Relaxed structures: AuGa2 with Sn on 1 of 14 Ga sites

The cell and atoms relaxed within their starting symmetry. The learned potential PET-MAD chose the sites of any additives.

The crystal (Au7Ga13Sn), relaxed in r2SCAN:
{"group": "R3", "cell": {"a": 11.509, "c": 10.639}, "sites": [["Au", "3a", 0, 0, 0.8662], ["Au", "9b", 0.0508, 0.8042, 0.5198], ["Au", "9b", 0.1422, 0.4299, 0.8581], ["Ga", "3a", 0, 0, 0.1117], ["Ga", "9b", 0.0467, 0.809, 0.2724], ["Ga", "9b", 0.0529, 0.8113, 0.7752], ["Ga", "9b", 0.1409, 0.4249, 0.1051], ["Ga", "9b", 0.1424, 0.429, 0.608], ["Sn", "3a", 0, 0, 0.6067]]}
